Relaxed surfaces of C3Mn6In2 (P42/m)

Miller indices refer to the conventional cell with roughly a = 9.8 Å, c = 2.9 Å. A slab's termination, or an adsorbate's site, needn't be the most stable one. Unless it was free, the lattice is the bulk crystal's, which may come from another functional.

A (100) slab (12 C, 8 In and 24 Mn atoms, net moment 66.2 μB), relaxed in r2SCAN with the first 26 atoms held:
44
Lattice="2.9488 0 0 0 9.776 0 0 0 33.3292" pbc="T T F"
Mn 1.474 0.949 11.426
Mn 1.474 5.699 11.706
Mn 0 8.333 11.92
Mn 0 3.238 11.96
C 1.474 2.345 12.866
C 0 4.888 12.869
C 1.474 7.431 12.873
Mn 0 1.443 13.818
Mn 0 6.538 13.779
Mn 1.474 4.077 14.033
Mn 1.474 8.827 14.312
C 0 0.004 15.215
Mn 1.474 0.91 16.107
In 1.474 6.262 16.135
In 0 3.266 16.383
Mn 0 8.613 16.946
C 1.474 0 17.757
Mn 0 1.163 18.568
In 0 6.51 19.131
In 1.474 3.514 19.379
Mn 1.474 8.866 19.407
C 0 9.772 20.3
Mn 1.474 0.949 21.202
Mn 1.474 5.699 21.482
Mn 0 3.238 21.736
Mn 0 8.333 21.696
Mn 0 8.933 7.238
C 1.474 0.271 7.934
Mn 0 1.235 8.892
In 0 6.495 9.296
In 1.474 3.578 9.519
Mn 1.474 8.858 9.603
C 0 9.761 10.546
C 1.474 2.336 22.648
C 0 4.901 22.64
C 1.474 7.442 22.666
Mn 0 1.425 23.595
Mn 0 6.545 23.596
Mn 1.474 4.061 23.759
Mn 1.474 8.885 24.053
C 0 9.719 25.031
Mn 1.474 0.852 25.96
In 1.474 6.11 26.033
In 0 3.223 26.106

A (211) slab (30 C, 20 In and 60 Mn atoms, net moment 172.7 μB), relaxed in r2SCAN:
110
Lattice="10.2111 0 0 -1.7031 11.2894 0 0 0 26.3361" pbc="T T F"
Mn 7.802 0.373 7.329
Mn 7.035 9.057 7.307
Mn 7.312 6.033 7.396
C 6.544 1.838 7.588
Mn 7.999 3.18 7.561
In 4.4 9.082 7.821
Mn 5.009 0.572 7.911
In 4.585 5.799 7.983
In 1.403 9.483 8.089
C 3.765 2.096 8.218
C 8.054 7.717 8.204
C 7.647 10.702 8.168
Mn 5.336 3.171 8.258
C 8.637 4.868 8.317
In 1.516 6.279 8.304
Mn 2.198 0.994 8.38
C 0.918 2.428 8.815
Mn 2.596 3.599 8.751
Mn 9.736 1.066 9.188
Mn 8.966 6.484 9.322
Mn 8.738 9.336 9.289
Mn -0.267 3.892 9.391
Mn 7.047 1.774 9.641
Mn 6.526 7.552 9.643
Mn 6.297 10.448 9.69
Mn 7.188 4.611 9.818
C 5.794 3.204 10.157
Mn 4.166 1.904 10.32
In 3.635 10.523 10.455
In 3.817 7.255 10.598
C 8.45 0.785 10.67
Mn 4.516 4.572 10.668
C 7.217 9.156 10.708
Mn 1.37 2.421 10.797
C 2.961 3.473 10.761
C 7.675 6.264 10.786
In 0.443 10.962 10.786
In 0.634 7.716 10.897
Mn 1.768 5.079 11.155
C 0.113 3.843 11.321
Mn 8.949 2.423 11.655
Mn 9.046 5.258 11.831
Mn 8.134 7.885 11.765
Mn 7.901 10.759 11.804
Mn 7.172 0.588 12.127
Mn 6.25 3.218 12.069
Mn 5.691 8.991 12.071
Mn 6.336 6.053 12.226
C 4.971 4.624 12.572
Mn 3.324 3.352 12.76
In 4.498 0.723 12.934
C 7.626 2.205 13.114
Mn 3.707 5.986 13.119
In 3.016 8.702 13.092
In 1.234 1.182 13.244
Mn 0.544 3.898 13.217
C 2.125 4.942 13.168
C 6.835 7.679 13.222
C 6.379 10.587 13.168
In -0.248 9.16 13.402
Mn 0.927 6.532 13.576
C -0.721 5.259 13.764
Mn 8.125 3.831 14.11
Mn 7.289 9.295 14.209
Mn 8.77 0.893 14.265
Mn 8.211 6.666 14.267
Mn 5.415 4.625 14.505
Mn 4.857 10.414 14.532
Mn 6.328 1.998 14.571
Mn 5.512 7.46 14.681
C 4.137 6.041 15.015
Mn 2.483 4.805 15.181
In 3.616 2.168 15.44
Mn 2.88 7.462 15.539
C 7.245 0.727 15.628
C 6.787 3.62 15.55
C 1.29 6.41 15.575
In 2.104 10.211 15.55
In 0.433 2.629 15.738
Mn -0.265 5.311 15.668
C 6.011 9.099 15.666
In -1.088 10.65 15.881
Mn 0.084 7.98 16.016
C 8.667 6.68 16.179
Mn 7.273 5.273 16.518
Mn 6.461 10.725 16.646
Mn 7.936 2.332 16.693
Mn 7.414 8.11 16.695
Mn 4.518 5.992 16.946
Mn 5.723 0.548 17.047
Mn 5.495 3.4 17.014
Mn 4.726 8.818 17.148
C 3.332 7.456 17.521
Mn 1.655 6.285 17.585
In 2.734 3.605 18.032
C 5.824 5.015 18.019
Mn 2.053 8.889 17.956
C 6.407 2.167 18.132
Mn 9.125 6.713 18.078
C 0.485 7.787 18.118
In 2.847 0.401 18.247
C 5.111 10.471 18.168
In -0.335 4.085 18.353
Mn -0.759 9.312 18.425
In 10.061 0.802 18.516
C 7.917 8.045 18.748
Mn 6.462 6.703 18.776
Mn 7.15 3.851 18.94
Mn 7.426 0.827 19.029
Mn 6.659 9.511 19.007

A (110) slab (12 C, 8 In and 24 Mn atoms, net moment 67.2 μB), relaxed in r2SCAN:
44
Lattice="2.9488 0 0 0 13.8254 0 0 0 27.8143" pbc="T T F"
Mn 0 4.703 7.263
In 0 11.783 7.289
C 1.474 5.155 8.537
C 0 8.455 8.655
Mn 1.474 9.745 8.682
Mn 1.474 7.174 8.826
Mn 1.474 3.105 9.03
In 1.474 0.013 9.112
Mn 0 5.175 9.843
Mn 0 11.604 10.348
C 0 3.373 10.414
C 1.474 10.248 10.563
Mn 0 8.882 10.802
Mn 0 1.531 10.894
In 1.474 6.606 11.741
Mn 1.474 3.583 11.797
C 1.474 1.56 12.177
Mn 1.474 13.388 12.201
C 0 12.084 12.344
Mn 1.474 10.792 12.406
Mn 0 1.647 13.488
In 0 8.949 13.856
In 0 4.876 13.959
Mn 0 12.179 14.326
Mn 1.474 3.033 15.408
C 0 1.742 15.47
Mn 1.474 0.437 15.613
C 1.474 12.265 15.637
Mn 1.474 10.242 16.017
In 1.474 7.219 16.073
Mn 0 12.294 16.92
Mn 0 4.944 17.013
C 1.474 3.578 17.251
C 0 10.452 17.401
Mn 0 2.221 17.466
Mn 0 8.651 17.972
In 1.474 13.812 18.702
Mn 1.474 10.72 18.785
Mn 1.474 6.651 18.988
Mn 1.474 4.08 19.133
C 0 5.371 19.159
C 1.474 8.671 19.277
In 0 2.042 20.525
Mn 0 9.123 20.552

A (121) slab (30 C, 20 In and 60 Mn atoms, net moment 171.3 μB), relaxed in r2SCAN:
110
Lattice="10.2111 0 0 1.7031 11.2894 0 0 0 27.3215" pbc="T T F"
In 5.724 6.556 7.195
Mn 5.84 3.838 7.404
Mn 8.645 4.334 7.915
In 8.83 7.063 7.881
C 4.311 3.087 8.338
Mn 1.298 4.915 8.433
Mn 1.405 7.734 8.497
Mn 10.485 2.154 8.599
Mn 1.741 10.693 8.56
In 7.868 0.932 8.661
C 1.56 0.699 8.754
C 7.184 3.4 8.784
C 2.69 6.22 8.762
C 2.843 9.094 8.786
In 5.133 0.047 9.162
Mn 3.945 4.784 9.235
Mn 2.978 2.068 9.265
C 10.02 3.925 9.302
Mn 3.866 7.594 9.343
Mn 4.242 10.371 9.312
In 6.519 8.253 9.623
Mn 6.782 5.272 9.699
Mn 5.633 2.837 9.761
Mn 8.452 3.193 10.345
Mn 9.658 5.588 10.326
In 9.714 8.46 10.381
Mn 1.174 0.816 10.719
C 5.213 4.497 10.724
Mn 1.131 3.612 10.829
Mn 2.165 6.23 10.783
Mn 2.287 9.198 10.818
C 2.479 2.18 11.193
C 8.066 4.941 11.231
C 3.487 7.619 11.274
C 3.781 10.536 11.256
Mn 4.853 6.225 11.606
Mn 3.631 0.543 11.733
Mn 3.821 3.539 11.733
C 10.932 5.317 11.789
Mn 4.788 9.01 11.779
In 6.429 1.396 11.911
Mn 7.697 6.737 12.078
Mn 6.513 4.289 12.189
In 7.457 9.678 12.248
In 9.51 1.625 12.449
Mn 10.504 6.986 12.74
Mn 9.307 4.539 12.804
In 10.605 9.845 12.838
Mn 2.038 2.252 13.095
C 6.082 5.954 13.124
Mn 3.029 7.674 13.191
Mn 3.154 10.703 13.178
Mn 1.957 5.038 13.295
C 3.322 3.631 13.631
C 2.98 0.709 13.661
C 8.937 6.354 13.661
C 4.342 9.077 13.691
Mn 5.707 7.669 14.027
Mn 4.51 2.005 14.143
Mn 4.635 5.033 14.13
C 1.581 6.753 14.198
Mn 5.626 10.455 14.227
In 7.27 2.862 14.484
Mn 8.568 8.168 14.518
Mn 7.37 5.721 14.581
In 8.365 11.082 14.873
In 10.418 3.029 15.073
Mn 11.362 8.418 15.132
Mn 10.178 5.97 15.243
In 9.743 0.023 15.41
Mn 2.876 3.698 15.543
C 6.942 7.391 15.533
Mn 2.33 0.875 15.588
Mn 3.842 9.168 15.588
Mn 2.811 6.482 15.716
C 4.177 5.089 16.047
C 3.883 2.171 16.066
C 9.809 7.767 16.09
C 5.185 10.528 16.128
Mn 5.377 3.51 16.503
Mn 5.499 6.478 16.539
Mn 6.533 9.095 16.493
Mn 4.787 0.602 16.602
C 2.451 8.21 16.597
In 8.161 4.248 16.94
Mn 8.217 7.119 16.995
Mn 9.423 9.514 16.976
Mn 11.093 7.435 17.623
Mn 2.031 9.87 17.56
In 1.145 4.454 17.698
Mn 3.422 2.337 18.009
Mn 3.798 5.114 17.978
C 7.855 8.783 18.02
Mn 3.718 7.924 18.086
Mn 4.686 10.64 18.057
In 0.828 1.371 18.16
C 4.82 3.613 18.535
C 10.691 9.307 18.538
C 4.401 0.719 18.567
C 4.974 6.488 18.56
In 8.304 0.486 18.66
Mn 7.39 10.554 18.722
Mn 5.923 2.015 18.761
Mn 6.258 4.974 18.825
Mn 6.366 7.793 18.888
C 3.352 9.621 18.983
In 9.045 5.644 19.441
Mn 9.23 8.374 19.406
Mn 1.824 8.869 19.917
In 1.939 6.152 20.127

A (311) slab (30 C, 20 In and 60 Mn atoms, net moment 173.1 μB), relaxed in r2SCAN with the first 44 atoms held:
110
Lattice="10.2111 0 0 -2.5546 12.9345 0 0 0 25.8836" pbc="T T F"
C 5.95 7.469 10.924
In 2.827 5.969 10.977
C 7.773 10.608 10.97
In -0.468 6.515 11.227
Mn 6.483 12.081 11.216
Mn 3.768 12.927 11.437
C 6.379 4.624 11.523
Mn 6.436 9.256 11.608
In 3.015 2.733 11.818
Mn 3.72 10.101 11.829
C 6.808 1.779 12.121
In -0.28 3.279 12.068
C 2.431 11.575 12.075
Mn 7.067 6.381 12.312
Mn 3.705 0.081 12.354
Mn 4.657 7.548 12.377
Mn 0.773 10.365 12.462
C -0.429 12.016 12.59
Mn 0.923 0.731 12.718
Mn 7.25 3.549 12.802
Mn -2.009 11.016 12.825
Mn 4.839 4.715 12.867
In 1.975 7.818 13.111
C 5.098 9.318 13.058
C 6.922 12.456 13.104
Mn 8.187 0.995 13.35
In -1.319 8.363 13.361
Mn 5.471 1.841 13.571
C 5.528 6.473 13.656
Mn 5.584 11.104 13.742
In 2.163 4.582 13.952
Mn 2.869 11.95 13.963
C 4.134 0.489 14.209
In 9.08 5.127 14.202
C 5.957 3.627 14.255
Mn 6.216 8.23 14.446
Mn 2.853 1.929 14.488
Mn 3.805 9.396 14.511
Mn -0.079 12.214 14.595
C 1.274 0.93 14.723
Mn 0.071 2.58 14.851
Mn 6.398 5.397 14.935
Mn 3.988 6.564 15
Mn 7.35 12.865 14.959
Mn 5.491 9.243 7.413
In 2.055 11.87 7.453
In -1.015 12.322 7.648
Mn 5.304 6.463 7.708
C 4.018 7.929 7.664
C 6.083 10.994 7.948
Mn 2.79 9.324 8.124
Mn 6.245 3.938 8.162
Mn 2.492 6.737 8.219
C 1.226 8.271 8.266
Mn 0.067 9.827 8.536
Mn 6.521 12.762 8.503
Mn -0.353 7.222 8.591
Mn 6.392 0.995 8.69
In 3.617 4.055 8.656
C 6.863 5.684 8.718
C -1.608 8.725 8.792
In 0.611 4.535 8.93
Mn 7.398 10.233 9.099
C 7.203 2.766 9.302
Mn 4.608 11.109 9.271
Mn 7.231 7.467 9.442
In 3.737 0.918 9.564
Mn 4.538 8.262 9.717
In 0.663 1.543 9.751
C 5.128 12.891 9.926
C 3.265 9.754 9.957
Mn 7.918 4.531 10.103
Mn 1.974 11.183 10.218
Mn 5.488 5.704 10.26
Mn 1.635 8.496 10.369
C 0.42 10.119 10.496
Mn 8.099 1.722 10.606
Mn -0.785 11.78 10.577
Mn 5.678 2.866 10.74
Mn -1.175 9.118 10.743
C 8.644 1.365 15.222
C 4.218 11.185 15.158
In 1.059 9.593 15.395
Mn 7.38 2.857 15.452
In 8.099 10.188 15.607
Mn 7.221 0.072 15.777
Mn 4.678 3.602 15.756
C 4.704 8.336 15.843
Mn 4.489 0.796 16.12
C 3.309 2.326 16.415
C 5.053 5.391 16.447
In 8.343 7.045 16.487
Mn 5.399 10.176 16.512
Mn 2.034 3.812 16.582
In 1.231 6.515 16.626
Mn 2.918 11.232 16.64
Mn 1.626 1.211 16.688
C 0.463 2.779 16.939
Mn -0.75 4.353 16.962
Mn 5.669 7.129 16.996
Mn 9.089 1.736 17.081
Mn 3.201 8.642 17.128
C 5.823 0.07 17.331
C 7.896 3.171 17.491
Mn 6.609 4.627 17.474
In 0.2 11.688 17.491
Mn 6.435 1.866 17.762
In 7.349 12.129 17.808
C 3.99 10.274 17.883
Mn 4.673 12.051 18.351

A (121) slab (30 C, 20 In and 60 Mn atoms, net moment 169.8 μB), relaxed in r2SCAN with the first 40 atoms held:
110
Lattice="10.2111 0 0 1.7031 11.2894 0 0 0 26.3045" pbc="T T F"
Mn 3.085 3.437 11.095
Mn 2.186 0.731 11.192
Mn 3.669 9.003 11.233
C 9.243 2.46 11.292
Mn 3 6.202 11.305
In 6.345 10.072 11.462
Mn 4.803 1.569 11.575
Mn 6.032 3.949 11.551
In 5.681 6.807 11.8
In 9.639 10.13 12.059
Mn 7.585 1.699 12.309
Mn 8.814 4.079 12.285
In 8.976 6.865 12.398
C 4.374 3.188 12.568
Mn 1.441 7.934 12.627
Mn 2.11 10.735 12.554
Mn 1.22 4.917 12.668
Mn 10.533 2.211 12.765
C 1.7 0.793 13.104
C 7.234 3.53 13.152
C 2.558 6.266 13.201
C 2.98 9.175 13.152
Mn 3.936 4.849 13.539
Mn 3.037 2.143 13.637
C 10.094 3.872 13.737
Mn 4.52 10.415 13.678
Mn 3.851 7.614 13.75
In 5.493 0.194 13.907
Mn 5.655 2.981 14.02
Mn 6.884 5.36 13.996
In 6.533 8.219 14.245
In 8.788 0.253 14.504
Mn 9.666 5.491 14.729
Mn 8.437 3.111 14.754
In 9.827 8.277 14.842
Mn 1.258 0.857 14.999
C 5.226 4.6 15.012
Mn 2.072 6.329 15.112
Mn 2.292 9.346 15.071
Mn 1.173 3.623 15.21
In 7.709 7.077 7.194
Mn 7.05 1.381 7.41
In 7.099 4.097 7.379
Mn 7.661 10.048 7.63
Mn 9.927 5.06 7.844
Mn 10.437 7.935 7.75
C 2.457 0.372 7.927
Mn 9.751 2.21 7.865
Mn 10.481 10.661 8.043
C 5.496 0.641 8.192
C 0.947 3.506 8.209
C 1.203 6.349 8.214
C 1.639 9.222 8.178
In 5.302 8.697 8.616
C 8.386 1.098 8.824
Mn 2.107 2.021 8.756
Mn 2.647 7.581 8.782
Mn 2.979 10.537 8.777
Mn 2.116 4.84 8.875
Mn 3.904 0.177 9.031
Mn 5.166 2.502 9.081
In 4.77 5.419 9.056
In 8.669 8.582 9.789
Mn 6.742 0.3 9.876
Mn 7.968 2.698 9.858
In 8.004 5.448 9.962
C 3.531 1.777 10.096
Mn 10.586 3.516 10.241
Mn 10.756 6.494 10.236
Mn 11.415 9.317 10.163
Mn 9.727 0.833 10.281
C 6.378 2.124 10.704
C 2.093 7.753 10.723
C 2.535 10.665 10.671
C 1.71 4.853 10.77
C 2.547 2.207 15.534
C 8.091 4.936 15.6
C 3.426 7.684 15.634
C 3.867 10.596 15.582
Mn 4.742 6.226 16.023
Mn 3.713 0.565 16.068
Mn 3.882 3.543 16.063
Mn 4.756 9.033 16.141
C 10.938 5.283 16.209
In 6.465 1.611 16.342
Mn 6.501 4.362 16.446
Mn 7.727 6.76 16.429
In 7.503 9.767 16.516
In 9.699 1.641 17.248
Mn 9.303 4.558 17.224
Mn 10.565 6.883 17.273
Mn 2.141 2.22 17.43
Mn 2.151 5.039 17.548
C 6.083 5.962 17.48
Mn 2.982 7.812 17.527
Mn 3.314 10.768 17.522
In 10.87 9.653 17.688
C 3.055 0.71 18.09
C 3.31 3.554 18.096
C 8.973 6.419 18.113
C 4.321 9.127 18.127
Mn 5.691 7.688 18.261
Mn 4.718 4.85 18.44
C 1.8 6.687 18.378
Mn 4.542 2 18.46
Mn 5.735 10.414 18.554
Mn 8.511 8.301 18.674
In 7.37 2.963 18.925
Mn 7.418 5.679 18.895
In 8.463 11.273 19.111

A (201) slab (30 C, 20 In and 60 Mn atoms, net moment 171.2 μB), relaxed in r2SCAN with the first 48 atoms held:
110
Lattice="9.776 0 0 0 11.4171 0 0 0 27.8588" pbc="T T F"
C 9.772 2.561 11.376
C 2.345 5.328 11.429
C 7.431 5.334 11.425
C 0 11.04 11.427
C 0.004 8.101 11.478
In 6.51 1.561 11.98
Mn 5.699 4.335 12.028
Mn 0.949 4.095 12.173
Mn 1.443 6.905 12.2
Mn 6.538 6.872 12.22
Mn 1.163 1.079 12.271
Mn 0.91 9.627 12.28
In 6.262 9.651 12.265
C 4.888 6.093 12.69
In 3.514 2.535 13.114
Mn 8.866 2.559 13.1
Mn 8.613 11.107 13.109
Mn 3.238 5.314 13.159
Mn 8.333 5.28 13.18
Mn 8.827 8.09 13.207
Mn 4.077 7.851 13.351
In 3.266 10.625 13.399
C 9.772 4.084 13.901
C 0 1.146 13.952
C 2.345 6.851 13.954
C 7.431 6.857 13.95
C 0.004 9.624 14.003
In 6.51 3.084 14.505
Mn 5.699 5.858 14.553
Mn 0.949 5.619 14.698
Mn 1.443 8.428 14.724
Mn 6.538 8.395 14.745
Mn 1.163 2.602 14.796
Mn 0.91 11.15 14.804
In 6.262 11.174 14.79
C 4.888 7.616 15.215
Mn 8.613 1.213 15.634
In 3.514 4.058 15.639
Mn 8.866 4.082 15.625
Mn 3.238 6.837 15.684
Mn 8.333 6.803 15.705
Mn 8.827 9.613 15.732
In 3.266 0.731 15.924
Mn 4.077 9.374 15.876
C 9.772 5.608 16.426
C 0 2.669 16.477
C 2.345 8.374 16.479
C 7.431 8.381 16.475
In 6.097 6.697 7.124
Mn 6.333 4.022 7.228
C 4.797 3.083 7.655
Mn 8.773 10.983 8.149
Mn 3.194 2.239 8.19
In 3.257 7.401 8.202
Mn 8.557 7.969 8.2
Mn 8.362 2.244 8.284
Mn 8.811 5.117 8.288
Mn 4.042 4.708 8.424
C 0.1 1.049 8.775
C 7.372 3.813 8.85
C 9.75 9.497 8.83
C 2.282 3.811 8.882
C 0.118 6.615 8.889
In 6.372 11.364 9.36
Mn 5.665 2.757 9.493
Mn 0.943 2.594 9.661
Mn 1.461 5.405 9.663
Mn 6.499 5.381 9.706
Mn 0.904 8.138 9.724
In 6.113 8.202 9.68
Mn 1.098 10.953 9.695
C 4.873 4.526 10.21
In 3.533 0.844 10.483
Mn 8.837 1.036 10.589
Mn 8.342 3.77 10.632
Mn 8.593 9.566 10.607
Mn 3.216 3.732 10.686
Mn 8.853 6.551 10.701
In 3.262 9.105 10.742
Mn 4.055 6.293 10.838
C 0.006 11.141 16.53
Mn 5.721 7.412 17.084
In 6.536 4.517 17.176
Mn 0.919 7.171 17.188
Mn 1.455 9.95 17.239
Mn 0.953 1.251 17.298
Mn 1.205 4.149 17.287
Mn 6.567 9.965 17.267
In 6.313 1.286 17.743
C 4.909 9.209 17.747
Mn 8.736 2.78 18.222
In 3.718 5.47 18.223
Mn 8.887 5.575 18.19
Mn 8.316 8.276 18.212
Mn 3.288 8.35 18.214
Mn 3.991 10.934 18.298
Mn 8.844 11.097 18.297
In 3.484 2.299 18.565
C 9.685 7.117 18.999
C 7.518 9.847 18.957
C 0.004 1.263 19.108
C 0.084 4.236 19.076
C 2.463 9.856 19.08
Mn 5.851 8.935 19.515
Mn 1.482 0.024 19.619
Mn 0.95 8.665 19.567
Mn 1.089 2.759 19.748
Mn 1.268 5.793 19.666
In 6.576 6.235 19.706
In 3.785 7.138 20.727

A (221) slab (30 C, 20 In and 60 Mn atoms, net moment 174 μB), relaxed in r2SCAN with the first 44 atoms held:
110
Lattice="11.4171 0 0 3.0463 11.0032 0 0 0 26.058" pbc="T T F"
Mn 9.15 9.029 11.478
Mn 7.082 0.732 11.603
Mn 7.66 3.702 11.591
In 11.929 9.295 11.565
Mn 1.834 3.983 11.657
In 3.839 8.944 11.704
Mn 4.85 4.129 11.842
Mn 10.382 4.213 11.765
Mn 8.845 6.29 11.794
C 7.612 7.872 11.775
C 8.371 10.711 11.818
In 9.856 1.475 11.932
C 6.083 2.547 11.862
Mn 3.314 6.206 11.871
Mn 11.862 6.435 11.98
Mn 6.035 6.716 12.045
Mn 6.613 9.687 12.034
In 1.767 1.123 12.072
Mn 4.546 1.389 12.158
C 11.795 4.63 12.94
C 8.856 4.65 12.893
C 3.316 4.61 12.987
Mn 7.626 7.871 13.722
Mn 6.137 2.544 13.835
In 10.406 8.137 13.808
Mn 8.605 10.577 13.846
Mn 11.728 2.825 13.9
In 2.316 7.785 13.948
Mn 8.859 3.054 14.008
Mn 7.322 5.131 14.038
C 6.089 6.713 14.018
C 4.56 1.388 14.105
Mn 3.327 2.97 14.085
Mn 1.79 5.047 14.115
C 6.848 9.552 14.062
In 8.333 0.316 14.175
Mn 10.338 5.277 14.223
Mn 4.512 5.558 14.288
Mn 5.09 8.528 14.277
In 3.29 10.968 14.315
Mn 3.022 0.231 14.401
C 7.333 3.491 15.136
C 1.793 3.451 15.23
C 10.271 3.471 15.183
In 5.029 3.576 7.448
In 1.842 3.681 7.438
Mn 4.899 6.315 7.388
Mn 1.918 6.39 7.419
C 3.399 7.057 8.436
C 11.883 7.031 8.485
C 6.325 6.941 8.571
Mn 10.745 10.142 9.232
In 13.634 10.689 9.176
In 5.356 10.295 9.315
Mn 8.567 1.949 9.391
Mn 9.06 4.855 9.441
C 6.88 0.854 9.497
In 11.406 2.625 9.519
C 7.51 3.678 9.508
Mn 3.396 5.199 9.468
Mn 11.906 5.372 9.507
C 9.136 9.017 9.452
Mn 6.333 5.281 9.615
Mn 10.38 7.479 9.596
In 3.355 2.235 9.668
Mn 4.813 7.444 9.676
Mn 13.377 7.646 9.744
Mn 7.533 7.868 9.763
Mn 8.227 10.83 9.776
Mn 6.08 2.503 9.908
C 10.381 5.811 10.639
C 1.899 5.801 10.702
C 4.84 5.791 10.772
Mn 6.147 6.702 15.981
Mn 4.667 1.296 16.071
Mn 6.998 9.411 16.082
Mn 10.183 1.691 16.224
Mn 7.362 1.874 16.23
Mn 5.778 3.939 16.241
In 12.159 6.703 16.228
In 8.891 7.068 16.186
C 3.03 0.207 16.311
C 4.604 5.543 16.252
C 5.276 8.381 16.264
Mn 1.836 1.832 16.383
Mn 11.686 3.937 16.373
Mn 8.785 4.146 16.426
Mn 3.012 4.407 16.512
Mn 3.565 7.319 16.501
Mn 4.446 10.075 16.599
In 9.685 10.079 16.673
In 12.807 9.837 16.761
C 5.833 2.163 17.361
C 8.701 2.331 17.469
C 11.647 2.344 17.551
Mn 4.676 5.522 18.222
Mn 3.18 0.13 18.278
Mn 4.263 2.769 18.311
Mn 5.511 8.237 18.283
Mn 0.441 0.648 18.511
Mn 7.167 3.044 18.528
In 7.401 5.807 18.498
Mn 10.1 3.008 18.575
C 3.193 4.382 18.637
In 10.596 5.7 18.576
C 3.801 7.189 18.608
Mn 1.586 3.303 18.683
Mn 2.127 6.077 18.654
C 4.625 10.03 18.693
Mn 3.018 8.923 18.797

A (310) slab (24 C, 16 In and 48 Mn atoms, net moment 136.3 μB), relaxed in r2SCAN:
88
Lattice="2.9488 0 0 0 30.9145 0 0 0 27.5933" pbc="T T F"
Mn 0 1.088 7.09
Mn 1.474 22.916 7.887
Mn 1.474 29.817 7.961
C 1.474 0.926 8.434
In 0 20.58 8.46
C 0 24.087 8.5
Mn 0 12.778 8.81
In 1.474 10.263 8.888
Mn 0 27.527 8.895
C 1.474 14.084 9.025
Mn 1.474 25.088 9.273
C 0 29.394 9.292
Mn 1.474 2.672 9.42
In 1.474 17.809 9.449
Mn 0 0.374 9.633
Mn 0 15.346 9.56
C 0 3.938 9.671
In 0 7.547 9.827
C 1.474 26.925 10.009
Mn 1.474 5.119 10.201
Mn 0 23.033 10.303
Mn 1.474 28.96 10.653
Mn 1.474 20.517 10.95
Mn 1.474 13.625 10.971
Mn 0 26.38 11.245
C 1.474 22.483 11.505
In 0 11.327 11.567
C 0 14.75 11.592
Mn 0 3.443 11.742
In 1.474 0.905 11.911
Mn 0 18.226 11.869
C 1.474 4.779 12.131
Mn 1.474 15.893 12.19
C 0 20.079 12.261
Mn 1.474 24.258 12.413
Mn 0 6.086 12.587
In 1.474 8.537 12.611
Mn 0 21.935 12.671
C 1.474 17.678 13.034
C 0 25.419 13.006
In 0 28.874 13.111
Mn 0 13.771 13.346
Mn 1.474 19.654 13.592
Mn 1.474 26.549 13.601
Mn 1.474 4.366 13.992
Mn 1.474 11.261 14.002
Mn 0 17.144 14.247
In 0 2.04 14.482
C 0 5.496 14.588
C 1.474 13.237 14.559
Mn 0 8.98 14.922
In 1.474 22.377 14.982
Mn 0 24.828 15.007
Mn 1.474 6.656 15.181
C 0 10.835 15.332
Mn 1.474 15.022 15.403
C 1.474 26.135 15.463
Mn 0 12.688 15.724
In 1.474 30.009 15.682
Mn 0 27.472 15.851
C 0 16.165 16.002
In 0 19.588 16.027
C 1.474 8.431 16.088
Mn 0 4.535 16.348
Mn 1.474 10.398 16.643
Mn 1.474 17.29 16.622
Mn 1.474 1.955 16.941
Mn 0 7.881 17.29
Mn 1.474 25.795 17.392
C 1.474 3.99 17.584
In 0 23.367 17.767
C 0 26.977 17.922
Mn 0 15.568 18.033
Mn 0 30.541 17.961
In 1.474 13.106 18.144
Mn 1.474 28.242 18.174
C 0 1.52 18.301
Mn 1.474 5.827 18.321
C 1.474 16.83 18.568
Mn 0 3.387 18.698
In 1.474 20.652 18.705
Mn 0 18.137 18.784
C 0 6.827 19.093
In 0 10.335 19.133
C 1.474 29.988 19.159
Mn 1.474 1.097 19.632
Mn 1.474 7.998 19.707
Mn 0 29.827 20.504
